Relaxed point defects in Ba2MgTe3 (Pnma)

Each is one defect in a periodic cell, named by the atoms that it adds and removes. Nearby atoms may have rearranged, and its site needn't be the most stable one. Unless it was free, the lattice is the bulk crystal's, which may come from another functional.

One Te vacancy (Ba24Mg12Te35), relaxed in r2SCAN+rVV10:
71
Lattice="9.8104 4.7639 0 -19.6208 4.7639 0 0 0 19.0893" pbc="T T T"
Ba -12.19 3.58 0.776
Ba -2.374 3.569 0.78
Ba -12.19 8.338 0.777
Te -8.668 3.579 1.384
Te 1.152 3.56 1.379
Te -8.665 8.341 1.378
Te -4.829 1.189 1.883
Te -14.64 5.955 1.871
Te -4.826 5.959 1.88
Mg -6.168 3.576 2.568
Mg 3.638 3.569 2.577
Mg -6.171 8.34 2.573
Ba 0.733 1.189 4.072
Ba -9.072 5.957 4.068
Ba 0.734 5.955 4.071
Te -11.68 3.576 4.297
Te -1.869 3.573 4.279
Te -11.681 8.335 4.294
Te -6.763 3.573 5.278
Te 3.038 3.572 5.295
Te -6.766 8.337 5.29
Ba -4.173 1.188 5.503
Ba -13.989 5.956 5.488
Ba -4.171 5.956 5.505
Mg -11.088 3.587 7.006
Mg -1.265 3.574 6.985
Mg -11.097 8.324 7.005
Te 0.063 1.181 7.677
Te -9.701 5.96 7.667
Te 0.073 5.962 7.675
Te 6.033 3.532 8.241
Te -13.579 3.628 8.241
Te -3.744 3.56 8.194
Ba -7.264 3.567 8.766
Ba 2.493 3.552 8.802
Ba -7.299 8.37 8.8
Ba -2.498 5.94 10.348
Ba -12.173 5.975 10.325
Ba -2.466 1.188 10.378
Te 3.765 5.932 10.922
Te -6.042 5.972 10.916
Te -9.859 3.568 11.416
Te -0.035 3.56 11.426
Te -9.818 8.354 11.43
Mg 1.792 1.203 11.761
Mg 1.264 5.937 12.104
Mg -8.533 5.96 12.105
Ba -5.661 3.571 13.609
Ba 4.113 3.612 13.657
Te -12.956 5.962 13.73
Ba -5.688 8.298 13.651
Te -3.079 1.196 13.821
Te -3.06 5.94 13.818
Te 1.873 1.184 14.718
Te -7.978 5.931 14.823
Te 1.831 5.986 14.825
Ba -10.542 8.364 14.948
Ba -0.713 3.543 14.968
Ba -10.594 3.575 15.004
Mg -3.65 1.198 16.53
Mg -3.647 5.937 16.527
Mg -13.489 5.966 16.475
Te -5.003 3.571 17.232
Te 4.813 3.58 17.225
Te -4.984 8.332 17.215
Te -1.15 1.187 17.691
Te -10.996 5.967 17.663
Te -1.158 5.951 17.708
Ba 2.363 1.188 18.255
Ba -7.453 5.957 18.301
Ba 2.358 5.954 18.309
